Relaxed structures from a DFT study of these cases:
- HfCl4 adsorbed on a full inhibitor layer of aniline (bound by aniline → C6H6N* + H*; 1.4 per nm²) on dried amorphous SiO2, with strained, exposed Si and 1.4 free OH per nm²
- the reaction O-H* + HfCl4 → O-HfCl3* + HCl at a full inhibitor layer of aniline (bound by aniline → C6H6N* + H*; 1.4 per nm²) on dried amorphous SiO2, with strained, exposed Si and 1.4 free OH per nm²
- the reaction HfCl4 → HfCl3* + Cl* at a full inhibitor layer of aniline (bound by aniline → C6H6N* + H*; 1.4 per nm²) on dried amorphous SiO2, with strained, exposed Si and 1.4 free OH per nm²
- the reaction [C6H5N]H* + HfCl4 → [C6H5N]HfCl3* + HCl at a full inhibitor layer of aniline (bound by aniline → C6H6N* + H*; 1.4 per nm²) on dried amorphous SiO2, with strained, exposed Si and 1.4 free OH per nm²
- HfCl4 adsorbed on a full inhibitor layer of aniline (bound by aniline → C6H6N* + H*; 1.4 per nm²), less one molecule per cell, on dried amorphous SiO2, with strained, exposed Si and 1.4 free OH per nm²
- the reaction HfCl4 → HfCl3* + Cl* at a full inhibitor layer of aniline (bound by aniline → C6H6N* + H*; 1.4 per nm²), less one molecule per cell, on dried amorphous SiO2, with strained, exposed Si and 1.4 free OH per nm²
- the reaction O-H* + HfCl4 → O-HfCl3* + HCl at a full inhibitor layer of aniline (bound by aniline → C6H6N* + H*; 1.4 per nm²), less one molecule per cell, on dried amorphous SiO2, with strained, exposed Si and 1.4 free OH per nm²
- the reaction [C6H5N]H* + HfCl4 → [C6H5N]HfCl3* + HCl at a full inhibitor layer of aniline (bound by aniline → C6H6N* + H*; 1.4 per nm²), less one molecule per cell, on dried amorphous SiO2, with strained, exposed Si and 1.4 free OH per nm²

They can include metastable forms and reference structures, such as a clean host or a free molecule. Learned potentials proposed many of the starting structures, and made any amorphous part.

A slab (C6Cl4H15HfNO58Si29), relaxed in r2SCAN+rVV10 with the first 34 atoms held:
114
Lattice="12.0481 0 0 -0.1842 12.0409 0 0 0 27.5" pbc="T T F"
H 6.495 8.504 6
H 1.397 2.37 6.221
H 5.891 4.253 6.189
H 11.44 11.547 6.235
O 0.269 11.591 6.618
O 0.771 2.226 6.933
O 8.161 3.645 7.092
H 10.633 4.226 7.212
Si 6.606 3.958 7.436
Si 6.571 8.685 7.449
Si 0.771 0.764 7.654
O 7.192 10.182 7.743
H 2.94 4.14 7.884
Si 9.444 3.98 8.027
O 5.941 2.668 8.148
O 7.549 7.546 8.092
O 5.076 8.57 8.086
O 2.237 0.405 8.21
O 6.488 5.182 8.481
O 9.145 0.083 8.704
O 11.695 0.874 8.784
O 9.067 5.368 8.81
O 3.884 10.753 8.875
O 9.703 2.679 8.951
Si 7.654 6.183 8.968
Si 7.948 10.878 9
Si 3.326 0.06 9.347
Si 10.2 1.178 9.301
Si 4.285 9.267 9.312
O 8.806 9.659 9.647
O 2.968 8.441 9.835
O 6.863 11.426 10.101
O 5.329 9.28 10.562
O 2.308 11.819 10.685
Si 2.911 4.258 9.359
O 2.953 5.858 9.479
Si 5.334 2.53 9.65
O 4.493 1.148 9.661
O 4.292 3.702 10
O 1.692 3.568 10.223
O 7.425 6.41 10.563
Si 2.853 7.017 10.573
O 6.558 2.74 10.715
O 10.3 1.005 10.893
Si 9.295 9.552 11.196
O 1.419 6.791 11.296
O 10.802 10.029 11.481
O 4.161 7.022 11.55
O 9.073 8.052 11.734
Si 7.136 11.55 11.676
O 9.12 3.143 11.789
Si 1.318 3.229 11.79
Si 7.603 2.58 11.932
Si 5.011 8.379 11.904
O 11.771 2.947 11.965
Si 7.759 7.129 11.973
O 8.304 10.514 12.032
O 7.809 0.987 12.102
Si 10.384 2.117 12.071
Si 2.098 0.249 12.198
O 2.129 1.891 12.267
O 6.464 7.979 12.451
O 0.39 11.839 12.527
O 1.706 4.565 12.667
O 5.889 11.32 12.661
Si 1.224 6.134 12.769
O 4.104 9.22 12.918
Si 11.48 10.571 12.867
O 8.113 6.19 13.249
O 2.923 11.59 13.274
O 7.062 3.152 13.363
O 11.777 6.17 13.399
O 0.399 9.376 13.372
O 10.195 1.312 13.455
O 2.044 7.199 13.701
O 10.286 10.94 13.922
Si 3.611 10.296 14.013
Si 6.149 11.62 14.26
Si 9.455 0.166 14.412
H 5.428 4.972 14.442
Si 1.322 8.506 14.388
H 8.396 9.085 14.502
O 7.776 11.377 14.492
O 6.033 1.133 14.644
Si 7.107 2.329 14.755
Si 8.378 6.785 14.755
O 7.947 8.334 14.905
O 2.491 9.513 14.918
O 4.921 10.755 14.899
H 3.025 5.108 14.997
Si 11.505 6.459 15.001
O 8.55 1.612 15.162
O 9.915 6.575 15.2
C 5.094 5.558 15.292
O 0.255 7.835 15.425
C 3.744 5.649 15.599
O 0.083 5.261 15.88
N 7.431 5.901 15.922
H 7.265 4.273 15.965
O 7.049 3.27 16.084
C 6.028 6.181 16.115
Cl 10.317 0.126 16.433
H 11.534 4.682 16.368
C 3.316 6.391 16.693
H 7.908 5.997 16.817
H 2.261 6.435 16.935
C 5.605 6.95 17.194
Hf 8.682 1.906 17.282
Cl 9.631 4.087 17.483
C 4.25 7.06 17.474
Cl 6.695 0.806 17.827
H 6.339 7.451 17.817
H 3.926 7.654 18.321
Cl 9.675 1.32 19.329

A slab (C6H15NO58Si29), relaxed in r2SCAN+rVV10 with the first 34 atoms held:
109
Lattice="12.0481 0 0 -0.1842 12.0409 0 0 0 25" pbc="T T F"
H 6.495 8.504 6
H 1.397 2.37 6.221
H 5.891 4.253 6.189
H 11.44 11.547 6.235
O 0.269 11.591 6.618
O 0.771 2.226 6.933
O 8.161 3.645 7.092
H 10.633 4.226 7.212
Si 6.606 3.958 7.436
Si 6.571 8.685 7.449
Si 0.771 0.764 7.654
O 7.192 10.182 7.744
H 2.94 4.14 7.884
Si 9.444 3.98 8.027
O 5.941 2.668 8.148
O 7.549 7.546 8.092
O 5.076 8.57 8.086
O 2.237 0.405 8.21
O 6.488 5.182 8.481
O 9.145 0.083 8.704
O 11.695 0.874 8.784
O 9.067 5.368 8.81
O 3.884 10.753 8.875
O 9.703 2.679 8.951
Si 7.654 6.183 8.968
Si 7.948 10.878 9.001
Si 3.326 0.06 9.347
Si 10.2 1.178 9.301
Si 4.285 9.267 9.312
O 8.806 9.659 9.647
O 2.968 8.441 9.835
O 6.863 11.426 10.101
O 5.329 9.28 10.562
O 2.308 11.819 10.685
Si 2.959 4.262 9.352
O 3.016 5.862 9.458
O 4.487 1.144 9.65
Si 5.353 2.508 9.661
O 4.333 3.702 10.003
O 1.735 3.584 10.209
O 7.377 6.385 10.559
Si 2.865 7.009 10.555
O 6.538 2.617 10.781
O 10.342 1.032 10.882
O 1.413 6.761 11.235
Si 9.216 9.523 11.225
O 4.156 7.021 11.556
O 10.654 10.107 11.642
O 9.083 3.168 11.687
O 9.069 7.986 11.657
Si 7.069 11.53 11.685
Si 1.33 3.257 11.765
O 11.768 3.052 11.888
Si 5.015 8.37 11.905
Si 10.389 2.212 11.991
Si 7.624 2.51 11.979
Si 7.754 7.09 11.963
O 8.107 10.362 12.05
O 7.941 0.903 12.115
Si 2.054 0.248 12.188
O 2.086 1.892 12.258
O 6.466 7.957 12.474
O 0.347 11.846 12.54
O 5.758 11.518 12.623
O 1.735 4.583 12.656
Si 1.213 6.144 12.723
O 4.115 9.227 12.912
Si 11.372 10.666 12.996
O 8.118 6.155 13.238
O 2.864 11.576 13.267
O 10.189 1.448 13.381
O 7.168 2.999 13.448
O 11.77 6.133 13.364
O 1.978 7.277 13.62
O 0.229 9.447 13.554
Si 3.566 10.289 13.995
O 10.227 11.172 14.079
Si 9.249 0.317 14.18
Si 6.057 11.699 14.247
H 5.568 5.104 14.385
Si 1.247 8.516 14.412
H 7.924 9.017 14.372
O 7.673 11.358 14.358
Si 8.503 6.78 14.706
O 8.596 8.395 14.659
O 6.055 1.143 14.847
H 3.145 5.19 14.841
Si 7.237 2.275 14.934
O 2.45 9.505 14.903
O 4.869 10.771 14.871
Si 11.55 6.353 14.985
O 8.644 1.466 15.207
C 5.185 5.701 15.205
O 9.966 6.326 15.226
C 3.825 5.753 15.467
O 0.263 7.73 15.456
H 11.869 4.303 15.838
O 0.219 5.176 15.838
N 7.478 6.118 15.927
H 7.249 4.263 15.985
O 6.983 3.326 16.099
C 6.074 6.347 16.061
C 3.336 6.476 16.549
H 7.932 6.251 16.826
H 2.275 6.482 16.761
C 5.587 7.104 17.124
C 4.221 7.17 17.363
H 6.285 7.62 17.777
H 3.852 7.75 18.2

A slab (C6H15NO58Si29), relaxed in r2SCAN+rVV10 with the first 34 atoms held:
109
Lattice="12.0481 0 0 -0.1842 12.0409 0 0 0 25" pbc="T T F"
H 6.495 8.504 6
H 1.397 2.37 6.221
H 5.891 4.253 6.189
H 11.44 11.547 6.235
O 0.269 11.591 6.618
O 0.771 2.226 6.933
O 8.161 3.645 7.092
H 10.633 4.226 7.212
Si 6.606 3.958 7.436
Si 6.571 8.685 7.449
Si 0.771 0.764 7.654
O 7.192 10.182 7.744
H 2.94 4.14 7.884
Si 9.444 3.98 8.027
O 5.941 2.668 8.148
O 7.549 7.546 8.092
O 5.076 8.57 8.086
O 2.237 0.405 8.21
O 6.488 5.182 8.481
O 9.145 0.083 8.704
O 11.695 0.874 8.784
O 9.067 5.368 8.81
O 3.884 10.753 8.875
O 9.703 2.679 8.951
Si 7.654 6.183 8.968
Si 7.948 10.878 9.001
Si 3.326 0.06 9.347
Si 10.2 1.178 9.301
Si 4.285 9.267 9.312
O 8.806 9.659 9.647
O 2.968 8.441 9.835
O 6.863 11.426 10.101
O 5.329 9.28 10.562
O 2.308 11.819 10.685
Si 2.944 4.262 9.357
O 2.964 5.862 9.484
O 4.482 1.149 9.651
Si 5.346 2.515 9.66
O 4.328 3.713 9.998
O 1.732 3.565 10.217
O 7.374 6.363 10.562
Si 2.856 7.017 10.58
O 6.524 2.624 10.789
O 10.335 1.025 10.883
Si 9.251 9.525 11.213
O 1.426 6.783 11.314
O 4.173 7.016 11.548
O 9.1 7.975 11.563
O 9.073 3.161 11.688
O 10.686 10.093 11.66
Si 7.087 11.514 11.681
Si 1.324 3.244 11.773
O 11.76 3.039 11.888
Si 7.786 7.11 11.934
Si 5.031 8.364 11.901
Si 10.38 2.207 11.991
Si 7.615 2.502 11.981
O 8.153 10.372 12.045
O 7.924 0.897 12.117
Si 2.068 0.235 12.197
O 2.083 1.88 12.269
O 6.495 7.97 12.451
O 5.787 11.455 12.629
O 0.371 11.82 12.566
O 1.724 4.564 12.669
Si 1.23 6.13 12.795
O 4.121 9.203 12.919
Si 11.398 10.639 13.024
O 8.212 6.249 13.241
O 2.892 11.562 13.268
O 10.178 1.445 13.382
O 7.17 2.981 13.458
O 11.796 6.119 13.464
O 0.251 9.417 13.586
O 2.017 7.241 13.703
H 6.237 5.291 13.834
H 4.033 4.24 13.882
Si 3.582 10.269 14.001
O 10.265 11.18 14.108
Si 9.277 0.309 14.202
Si 6.084 11.649 14.247
H 8.336 9.325 14.331
O 8.963 8.593 14.39
O 7.71 11.326 14.375
Si 1.269 8.493 14.46
Si 8.565 7.041 14.639
C 4.318 4.9 14.693
C 5.569 5.504 14.654
O 6.076 1.1 14.823
Si 7.246 2.241 14.934
O 2.473 9.497 14.928
O 4.893 10.734 14.88
Si 11.515 6.375 15.074
O 8.652 1.449 15.231
O 9.92 6.424 15.282
O 0.292 7.726 15.522
C 3.444 5.128 15.748
C 5.985 6.344 15.696
N 7.258 6.917 15.735
H 2.469 4.662 15.774
H 6.407 4.007 15.972
O 0.058 5.165 15.978
O 7.034 3.284 16.125
H 11.525 4.417 16.128
H 7.411 7.422 16.597
C 5.092 6.583 16.75
C 3.841 5.986 16.769
H 3.17 6.187 17.596
H 5.391 7.24 17.56

A slab (C6H15NO58Si29), relaxed in r2SCAN+rVV10 with the first 34 atoms held:
109
Lattice="12.0481 0 0 -0.1842 12.0409 0 0 0 25" pbc="T T F"
H 6.495 8.504 6
H 1.397 2.37 6.221
H 5.891 4.253 6.189
H 11.44 11.547 6.235
O 0.269 11.591 6.618
O 0.771 2.226 6.933
O 8.161 3.645 7.092
H 10.633 4.226 7.212
Si 6.606 3.958 7.436
Si 6.571 8.685 7.449
Si 0.771 0.764 7.654
O 7.192 10.182 7.744
H 2.94 4.14 7.884
Si 9.444 3.98 8.027
O 5.941 2.668 8.148
O 7.549 7.546 8.092
O 5.076 8.57 8.086
O 2.237 0.405 8.21
O 6.488 5.182 8.481
O 9.145 0.083 8.704
O 11.695 0.874 8.784
O 9.067 5.368 8.81
O 3.884 10.753 8.875
O 9.703 2.679 8.951
Si 7.654 6.183 8.968
Si 7.948 10.878 9.001
Si 3.326 0.06 9.347
Si 10.2 1.178 9.301
Si 4.285 9.267 9.312
O 8.806 9.659 9.647
O 2.968 8.441 9.835
O 6.863 11.426 10.101
O 5.329 9.28 10.562
O 2.308 11.819 10.685
Si 2.947 4.263 9.353
O 2.983 5.863 9.465
O 4.486 1.148 9.653
Si 5.351 2.515 9.664
O 4.327 3.709 9.998
O 1.728 3.58 10.213
O 7.407 6.391 10.563
Si 2.848 7.013 10.562
O 6.529 2.64 10.794
O 10.338 1.024 10.879
Si 9.234 9.531 11.219
O 1.4 6.776 11.26
O 4.143 7.018 11.555
O 10.683 10.097 11.627
O 9.084 3.162 11.71
O 9.069 8.011 11.709
Si 7.079 11.532 11.684
Si 1.323 3.256 11.769
O 11.762 3.04 11.893
Si 5.001 8.37 11.899
Si 10.386 2.197 11.995
Si 7.617 2.513 11.994
Si 7.746 7.104 11.975
O 8.148 10.39 12.046
O 7.929 0.91 12.103
Si 2.071 0.252 12.193
O 2.087 1.895 12.259
O 6.45 7.96 12.448
O 0.367 11.84 12.548
O 5.785 11.482 12.639
O 1.714 4.584 12.661
Si 1.206 6.148 12.747
O 4.094 9.231 12.897
Si 11.406 10.648 12.984
O 8.103 6.197 13.271
O 2.886 11.59 13.272
O 10.209 1.4 13.37
O 11.767 6.156 13.4
O 7.179 2.979 13.476
O 0.259 9.423 13.532
O 2 7.26 13.646
Si 3.583 10.294 13.995
O 10.254 11.122 14.083
Si 9.284 0.284 14.193
Si 6.095 11.652 14.262
H 5.587 5.07 14.369
Si 1.28 8.515 14.42
H 8.252 9.146 14.355
O 7.718 11.329 14.358
H 3.16 5.127 14.795
Si 8.38 6.836 14.759
O 6.102 1.094 14.87
O 7.971 8.39 14.879
O 2.467 9.516 14.909
O 4.888 10.745 14.877
Si 7.271 2.235 14.956
Si 11.499 6.437 15.005
O 8.69 1.436 15.216
C 5.193 5.608 15.224
O 9.92 6.607 15.191
C 3.829 5.643 15.47
O 0.294 7.761 15.481
H 11.624 4.377 15.894
O 0.023 5.225 15.914
H 7.281 4.21 16.017
N 7.48 6.002 15.974
O 7.029 3.266 16.137
C 6.07 6.194 16.135
C 3.325 6.29 16.593
H 2.26 6.291 16.786
H 7.945 6.127 16.868
C 5.571 6.867 17.245
C 4.201 6.916 17.469
H 6.258 7.336 17.941
H 3.822 7.435 18.341

A slab (C6Cl4H15HfNO58Si29), relaxed in r2SCAN+rVV10 with the first 34 atoms held:
114
Lattice="12.0481 0 0 -0.1842 12.0409 0 0 0 27.5" pbc="T T F"
H 6.495 8.504 6
H 1.397 2.37 6.221
H 5.891 4.253 6.189
H 11.44 11.547 6.235
O 0.269 11.591 6.618
O 0.771 2.226 6.933
O 8.161 3.645 7.092
H 10.633 4.226 7.212
Si 6.606 3.958 7.436
Si 6.571 8.685 7.449
Si 0.771 0.764 7.654
O 7.192 10.182 7.743
H 2.94 4.14 7.884
Si 9.444 3.98 8.027
O 5.941 2.668 8.148
O 7.549 7.546 8.092
O 5.076 8.57 8.086
O 2.237 0.405 8.21
O 6.488 5.182 8.481
O 9.145 0.083 8.704
O 11.695 0.874 8.784
O 9.067 5.368 8.81
O 3.884 10.753 8.875
O 9.703 2.679 8.951
Si 7.654 6.183 8.968
Si 7.948 10.878 9
Si 3.326 0.06 9.347
Si 10.2 1.178 9.301
Si 4.285 9.267 9.312
O 8.806 9.659 9.647
O 2.968 8.441 9.835
O 6.863 11.426 10.101
O 5.329 9.28 10.562
O 2.308 11.819 10.685
Si 3.021 4.294 9.322
O 3.037 5.888 9.469
O 4.472 1.162 9.658
Si 5.363 2.513 9.665
O 4.383 3.744 9.992
O 1.804 3.569 10.108
O 7.328 6.401 10.549
Si 2.841 7.022 10.569
O 6.527 2.635 10.797
O 10.352 1.09 10.899
O 1.373 6.784 11.222
Si 9.18 9.494 11.221
O 11.721 3.285 11.492
O 10.663 10.004 11.519
Si 1.286 3.303 11.62
O 4.111 7.053 11.598
O 9.049 3.211 11.699
O 9.007 7.97 11.71
Si 7.094 11.514 11.719
Si 10.446 2.384 11.874
Si 4.954 8.417 11.926
O 7.98 0.884 12.009
Si 7.629 2.455 11.972
Si 7.677 7.087 11.959
Si 1.978 0.281 12.126
O 8.133 10.348 12.104
O 1.925 1.916 12.196
O 0.302 11.786 12.33
O 6.408 7.976 12.507
O 1.68 4.575 12.569
Si 1.143 6.116 12.689
Si 11.415 10.584 12.826
O 5.851 11.417 12.753
O 4.034 9.288 12.912
O 8.008 6.105 13.21
O 11.69 6.08 13.32
O 2.695 11.6 13.253
O 10.692 1.887 13.384
O 0.178 9.325 13.424
O 7.203 2.839 13.482
O 1.929 7.185 13.636
H 3.571 4.46 13.7
H 5.919 5.115 13.719
O 10.378 11.276 13.875
Si 3.335 10.297 13.982
H 7.381 8.572 14.256
Si 10.276 0.734 14.436
Si 1.138 8.418 14.376
Si 5.868 11.469 14.414
C 4.031 4.723 14.64
C 5.36 5.11 14.643
Si 8.304 6.541 14.75
O 8.723 0.933 14.757
Si 7.441 1.948 14.85
O 6.175 0.944 14.937
Si 11.426 6.279 14.941
O 7.985 8.168 14.902
O 2.273 9.454 14.879
O 7.037 10.516 14.963
O 4.471 10.869 14.954
O 9.837 6.381 15.17
O 0.165 7.63 15.413
H 11.567 4.201 15.806
H 2.266 4.354 15.809
C 3.306 4.65 15.821
O -0.027 5.048 15.797
C 5.99 5.402 15.848
N 7.395 5.639 15.883
H 7.64 3.861 15.984
Cl 11.411 1.063 16.087
O 7.652 2.892 16.114
Hf 7.902 9.838 16.576
H 7.702 5.831 16.833
Cl 10.208 9.594 16.756
C 3.933 4.962 17.021
C 5.271 5.327 17.04
Cl 6.736 8.299 17.887
Cl 7.581 11.747 17.864
H 3.384 4.907 17.953
H 5.765 5.537 17.981

A slab (C6H15NO58Si29), relaxed in r2SCAN+rVV10 with the first 34 atoms held:
109
Lattice="12.0481 0 0 -0.1842 12.0409 0 0 0 25" pbc="T T F"
H 6.495 8.504 6
H 1.397 2.37 6.221
H 5.891 4.253 6.189
H 11.44 11.547 6.236
O 0.269 11.591 6.618
O 0.771 2.226 6.933
O 8.161 3.645 7.092
H 10.633 4.226 7.212
Si 6.606 3.958 7.436
Si 6.571 8.685 7.449
Si 0.771 0.764 7.654
O 7.192 10.182 7.744
H 2.94 4.14 7.884
Si 9.444 3.98 8.027
O 5.941 2.668 8.148
O 7.549 7.546 8.092
O 5.076 8.57 8.086
O 2.237 0.405 8.21
O 6.488 5.182 8.481
O 9.145 0.083 8.704
O 11.695 0.874 8.784
O 9.067 5.368 8.81
O 3.884 10.753 8.875
O 9.703 2.679 8.951
Si 7.654 6.183 8.968
Si 7.948 10.878 9.001
Si 3.326 0.06 9.347
Si 10.2 1.178 9.301
Si 4.285 9.267 9.312
O 8.806 9.659 9.647
O 2.968 8.441 9.835
O 6.863 11.426 10.101
O 5.329 9.28 10.562
O 2.308 11.819 10.685
Si 2.947 4.262 9.354
O 2.982 5.863 9.465
O 4.485 1.148 9.652
Si 5.349 2.514 9.661
O 4.327 3.709 9.997
O 1.729 3.581 10.215
O 7.412 6.387 10.568
Si 2.849 7.013 10.561
O 6.536 2.633 10.777
O 10.341 1.03 10.881
Si 9.23 9.529 11.222
O 1.403 6.777 11.265
O 4.144 7.018 11.556
O 10.677 10.097 11.636
O 9.083 3.165 11.703
O 9.067 8.008 11.713
Si 7.078 11.531 11.683
Si 1.325 3.256 11.771
O 11.763 3.048 11.891
Si 5.002 8.371 11.896
Si 10.387 2.204 11.997
Si 7.617 2.514 11.981
Si 7.746 7.1 11.982
O 8.141 10.385 12.048
O 7.929 0.909 12.105
Si 2.068 0.249 12.192
O 2.082 1.891 12.258
O 6.448 7.958 12.447
O 5.78 11.477 12.632
O 0.37 11.827 12.555
O 1.732 4.581 12.663
Si 1.222 6.142 12.75
O 4.093 9.229 12.895
Si 11.393 10.65 12.997
O 8.093 6.212 13.296
O 2.891 11.592 13.268
O 10.205 1.409 13.372
O 7.154 2.992 13.447
O 11.798 6.147 13.428
O 2.021 7.26 13.645
O 0.236 9.412 13.551
Si 3.587 10.298 13.99
O 10.242 11.137 14.089
Si 9.27 0.305 14.194
Si 6.088 11.657 14.255
Si 1.287 8.52 14.415
H 8.128 9.148 14.386
O 7.71 11.336 14.362
H 5.33 5.925 14.652
O 6.071 1.101 14.841
Si 8.379 6.857 14.784
Si 7.227 2.255 14.926
O 7.886 8.384 14.919
O 2.47 9.522 14.902
O 4.89 10.742 14.875
Si 11.505 6.445 15.023
O 8.649 1.466 15.195
O 9.941 6.711 15.156
H 3.083 6.44 15.503
O 0.354 7.742 15.504
C 5.195 6.241 15.682
O 11.866 5.169 15.948
H 7.206 4.229 15.967
O 6.917 3.296 16.084
N 7.591 5.982 16.055
C 3.927 6.52 16.173
H 0.693 5.1 16.333
C 6.295 6.327 16.531
H 8.237 5.889 16.832
C 3.739 6.887 17.5
C 6.11 6.691 17.863
H 2.746 7.109 17.872
C 4.839 6.969 18.344
H 6.97 6.759 18.522
H 4.712 7.253 19.382

A slab (C6Cl4H15HfNO58Si29), relaxed in r2SCAN+rVV10 with the first 34 atoms held:
114
Lattice="12.0481 0 0 -0.1842 12.0409 0 0 0 27.5" pbc="T T F"
H 6.495 8.504 6
H 1.397 2.37 6.221
H 5.891 4.253 6.189
H 11.44 11.547 6.235
O 0.269 11.591 6.618
O 0.771 2.226 6.933
O 8.161 3.645 7.092
H 10.633 4.226 7.212
Si 6.606 3.958 7.436
Si 6.571 8.685 7.449
Si 0.771 0.764 7.654
O 7.192 10.182 7.743
H 2.94 4.14 7.884
Si 9.444 3.98 8.027
O 5.941 2.668 8.148
O 7.549 7.546 8.092
O 5.076 8.57 8.086
O 2.237 0.405 8.21
O 6.488 5.182 8.481
O 9.145 0.083 8.704
O 11.695 0.874 8.784
O 9.067 5.368 8.81
O 3.884 10.753 8.875
O 9.703 2.679 8.951
Si 7.654 6.183 8.968
Si 7.948 10.878 9
Si 3.326 0.06 9.347
Si 10.2 1.178 9.301
Si 4.285 9.267 9.312
O 8.806 9.659 9.647
O 2.968 8.441 9.835
O 6.863 11.426 10.101
O 5.329 9.28 10.562
O 2.308 11.819 10.685
Si 2.936 4.261 9.355
O 2.967 5.863 9.468
O 4.485 1.148 9.652
Si 5.344 2.517 9.659
O 4.317 3.708 9.995
O 1.716 3.584 10.219
O 7.419 6.396 10.572
Si 2.858 7.013 10.565
O 6.53 2.649 10.774
O 10.334 1.025 10.88
Si 9.241 9.533 11.218
O 1.429 6.793 11.299
O 4.165 7.011 11.543
O 10.688 10.105 11.62
O 9.078 3.16 11.708
O 9.075 8.016 11.718
Si 7.08 11.525 11.681
Si 1.32 3.252 11.777
O 11.759 3.033 11.908
Si 5.008 8.369 11.894
Si 10.379 2.194 12.001
Si 7.608 2.515 11.978
Si 7.755 7.106 11.991
O 8.16 10.397 12.046
O 7.9 0.911 12.102
Si 2.071 0.255 12.192
O 2.094 1.895 12.254
O 6.454 7.966 12.46
O 5.786 11.429 12.632
O 0.37 11.84 12.55
O 1.724 4.573 12.673
Si 1.243 6.139 12.775
O 4.082 9.208 12.897
Si 11.403 10.653 12.984
O 8.108 6.227 13.31
O 2.898 11.591 13.262
O 10.18 1.392 13.368
O 7.145 2.987 13.448
O 11.795 6.17 13.406
O 0.262 9.413 13.504
O 2.032 7.235 13.707
Si 3.58 10.293 13.981
O 10.25 11.119 14.085
Si 9.276 0.283 14.208
Si 6.093 11.616 14.251
Si 1.274 8.521 14.41
H 8.201 9.146 14.405
O 7.717 11.308 14.37
O 6.058 1.064 14.815
Si 8.402 6.844 14.81
Si 7.208 2.219 14.909
O 7.966 8.386 14.948
O 2.457 9.528 14.899
O 4.892 10.705 14.873
Si 11.525 6.447 15.004
H 5.573 7.508 15.108
O 8.63 1.444 15.196
O 9.95 6.605 15.2
O 0.294 7.789 15.488
Cl 0.582 1.626 15.677
H 7.077 4.188 15.881
O 0.032 5.198 15.857
Cl 2.972 3.926 15.963
C 5.362 7.016 16.05
O 6.862 3.256 16.067
N 7.585 5.983 16.066
H 3.397 7.829 16.197
H 3.34 4.963 16.698
H 8.246 5.588 16.726
C 6.338 6.23 16.666
C 4.132 7.192 16.666
Hf 0.29 3.615 16.893
Cl 10.123 3.362 17.578
C 6.05 5.62 17.894
C 3.835 6.569 17.877
H 6.8 4.992 18.362
H 2.875 6.723 18.354
C 4.813 5.784 18.491
Cl 1.311 3.971 18.966
H 4.603 5.292 19.432

A slab (C6Cl3H14HfNO58Si29), relaxed in r2SCAN+rVV10 with the first 34 atoms held:
112
Lattice="12.0481 0 0 -0.1842 12.0409 0 0 0 27.5" pbc="T T F"
H 6.495 8.504 6
H 1.397 2.37 6.221
H 5.891 4.253 6.189
H 11.44 11.547 6.235
O 0.269 11.591 6.618
O 0.771 2.226 6.933
O 8.161 3.645 7.092
H 10.633 4.226 7.212
Si 6.606 3.958 7.436
Si 6.571 8.685 7.449
Si 0.771 0.764 7.654
O 7.192 10.182 7.743
H 2.94 4.14 7.884
Si 9.444 3.98 8.027
O 5.941 2.668 8.148
O 7.549 7.546 8.092
O 5.076 8.57 8.086
O 2.237 0.405 8.21
O 6.488 5.182 8.481
O 9.145 0.083 8.704
O 11.695 0.874 8.784
O 9.067 5.368 8.81
O 3.884 10.753 8.875
O 9.703 2.679 8.951
Si 7.654 6.183 8.968
Si 7.948 10.878 9
Si 3.326 0.06 9.347
Si 10.2 1.178 9.301
Si 4.285 9.267 9.312
O 8.806 9.659 9.647
O 2.968 8.441 9.835
O 6.863 11.426 10.101
O 5.329 9.28 10.562
O 2.308 11.819 10.685
Si 2.945 4.262 9.354
O 2.99 5.864 9.461
O 4.486 1.147 9.651
Si 5.348 2.514 9.661
O 4.322 3.706 9.998
O 1.723 3.591 10.22
O 7.415 6.391 10.568
Si 2.857 7.012 10.558
O 6.532 2.642 10.778
O 10.339 1.027 10.88
Si 9.233 9.532 11.222
O 1.412 6.774 11.261
O 4.15 7.017 11.554
O 10.679 10.1 11.634
O 9.081 3.166 11.699
O 9.069 8.012 11.716
Si 7.077 11.531 11.682
Si 1.322 3.254 11.776
O 11.76 3.043 11.899
Si 5.003 8.373 11.899
Si 10.382 2.202 11.995
Si 7.613 2.517 11.981
Si 7.748 7.103 11.984
O 8.147 10.392 12.048
O 7.915 0.912 12.103
Si 2.068 0.251 12.193
O 2.088 1.893 12.253
O 6.451 7.964 12.45
O 5.781 11.462 12.632
O 0.367 11.836 12.551
O 1.721 4.579 12.673
Si 1.224 6.143 12.744
O 4.088 9.223 12.898
Si 11.395 10.657 12.994
O 8.094 6.214 13.297
O 2.888 11.588 13.268
O 10.186 1.408 13.367
O 11.78 6.163 13.391
O 7.159 2.995 13.45
O 0.244 9.419 13.54
O 2.012 7.254 13.654
Si 3.584 10.295 13.992
O 10.244 11.137 14.089
Si 9.269 0.3 14.201
Si 6.086 11.648 14.254
Si 1.281 8.523 14.414
H 8.107 9.135 14.393
O 7.709 11.332 14.366
H 5.309 5.954 14.661
O 6.067 1.096 14.829
Si 8.364 6.845 14.794
Si 7.221 2.249 14.926
O 7.882 8.374 14.936
O 2.466 9.519 14.906
O 4.888 10.737 14.875
Si 11.494 6.458 14.979
O 8.647 1.464 15.201
O 9.93 6.682 15.17
O 0.321 7.75 15.487
Cl 0.549 1.783 15.633
H 3.058 6.391 15.562
C 5.18 6.223 15.705
O -0.078 5.171 15.844
H 7.189 4.214 15.972
O 6.897 3.282 16.086
N 7.582 5.963 16.056
C 3.913 6.462 16.22
C 6.285 6.279 16.551
H 8.231 5.837 16.826
Hf -0.008 3.62 16.938
C 3.733 6.765 17.564
Cl 9.933 3.418 17.868
C 6.107 6.572 17.901
H 2.739 6.949 17.952
C 4.837 6.815 18.403
Cl 1.554 3.945 18.604
H 6.971 6.608 18.556
H 4.714 7.044 19.454
